Relaxed structures from a DFT study of gaseous S2; name: disulfur

They can include metastable forms and fragments. An ion may have rearranged or come apart. Learned potentials proposed many of the starting structures.

The neutral form of the molecule with SMILES [S][S] (2 S atoms, triplet), relaxed in ωB97X-D3(BJ):
2
pbc="F F F"
S 0.932 0.112 -0.028
S -0.932 -0.112 0.028

The cation of the molecule with SMILES [S][S] (2 S atoms, charge +1, doublet), relaxed in ωB97X-D3(BJ):
2
pbc="F F F"
S 0.894 0.089 -0.021
S -0.894 -0.089 0.021

The anion of the molecule with SMILES [S][S] (2 S atoms, charge -1, doublet), relaxed in ωB97X-D3(BJ):
2
pbc="F F F"
S 0.984 0.124 -0.067
S -0.984 -0.124 0.067
